Relaxed point defects in TaRu7 (P-6m2)

Each is one defect in a periodic cell, named by the atoms that it adds and removes. Nearby atoms may have rearranged, and its site needn't be the most stable one. Unless it was free, the lattice is the bulk crystal's, which may come from another functional.

Ag in place of one Ta atom (AgRu42Ta5), relaxed in PBEsol:
48
Lattice="0 -9.4244 0 -8.1618 4.7122 0 -2.7206 -4.7122 -8.6234" pbc="T T T"
Ru -4.063 -11.766 -8.62
Ru -8.158 -9.447 -8.62
Ta -5.441 -9.424 -8.617
Ru -4.103 -7.061 -8.62
Ru -2.723 -10.993 -6.463
Ru -9.508 -8.631 -6.452
Ru -6.84 -8.622 -6.471
Ru -4.047 -8.614 -6.471
Ru -8.167 -6.327 -6.48
Ru -5.442 -6.286 -6.463
Ru -2.72 -6.299 -6.452
Ru -9.558 -3.901 -6.48
Ru -6.761 -3.909 -6.48
Ru -4.095 -3.919 -6.452
Ru -8.158 -1.57 -6.463
Ru -5.437 -1.612 -6.471
Ta -8.162 -4.712 -4.377
Ru -2.717 -9.452 -4.296
Ru -6.779 -7.052 -4.296
Ru -4.103 -7.052 -4.327
Ru -5.441 -4.728 -4.312
Ru -9.508 -2.348 -4.312
Ru -6.827 -2.345 -4.296
Ru -4.055 -2.345 -4.327
Ru -1.374 -2.348 -4.312
Ru -8.165 -0.027 -4.327
Ta -5.441 0 -4.312
Ta -2.721 -4.712 -4.247
Ru -4.043 -8.622 -2.153
Ru -1.374 -8.631 -2.172
Ru -5.44 -6.286 -2.16
Ru -6.787 -3.919 -2.172
Ru -8.159 -1.568 -2.16
Ru -5.446 -1.612 -2.153
Ru -2.724 -1.57 -2.16
Ru -6.835 0.81 -2.153
Ru -8.162 3.125 -2.172
Ru -2.716 -6.327 -2.144
Ru -4.122 -3.909 -2.144
Ru -1.325 -3.901 -2.144
Ru 0 -4.754 0
Ru -6.819 -2.341 -0.003
Ru -4.045 -2.335 0
Ta -5.441 0 -0.006
Ru -2.725 -0.023 -0.003
Ag 0 0 0
Ru -6.78 2.364 -0.003
Ru -4.117 2.377 0

Ag in place of one Ru atom (AgRu41Ta6), relaxed in PBEsol:
48
Lattice="0 -9.4244 0 -8.1618 4.7122 0 -2.7206 -4.7122 -8.6234" pbc="T T T"
Ru -2.746 -9.437 -8.62
Ru -4.111 -7.069 -8.617
Ru -6.763 -7.045 -8.621
Ru -6.838 -8.622 -6.467
Ru -4.047 -8.624 -6.461
Ru -5.445 -6.281 -6.467
Ru -2.717 -6.325 -6.471
Ru -9.559 -3.913 -6.475
Ru -6.762 -3.906 -6.471
Ru -4.112 -3.895 -6.465
Ru -8.165 -1.57 -6.47
Ru -5.442 -1.607 -6.459
Ru -2.743 -10.981 -6.412
Ru -8.14 -6.318 -6.418
Ru -9.484 0.784 -6.421
Ta -5.44 -9.418 -4.312
Ru -2.72 -9.446 -4.302
Ru -6.78 -7.051 -4.306
Ru -4.104 -7.055 -4.312
Ta -8.159 -4.714 -4.312
Ru -5.445 -4.74 -4.317
Ta -2.726 -4.716 -4.311
Ru -9.504 -2.346 -4.321
Ru -6.828 -2.34 -4.314
Ru -4.061 -2.337 -4.309
Ru -1.387 -2.341 -4.309
Ru -8.168 -0.027 -4.315
Ru -4.042 -8.621 -2.152
Ru -5.444 -6.281 -2.157
Ru -2.717 -6.32 -2.162
Ru -6.76 -3.928 -2.206
Ru -4.114 -3.904 -2.156
Ru -1.329 -3.908 -2.164
Ru -8.186 -1.559 -2.211
Ru -5.421 -1.603 -2.203
Ru -2.723 -1.568 -2.153
Ru -6.844 0.797 -2.158
Ru -8.16 3.097 -2.153
Ru -1.391 -8.613 -2.148
Ru -4.096 -7.042 -0.007
Ru -1.362 -7.04 -0.003
Ru -5.442 -4.758 -0.003
Ta -2.722 -4.712 0
Ag -6.805 -2.354 0
Ta -5.406 0.034 -0.001
Ru -2.711 -0.028 0
Ta -0.011 -0.048 0.001
Ru -6.772 2.362 0
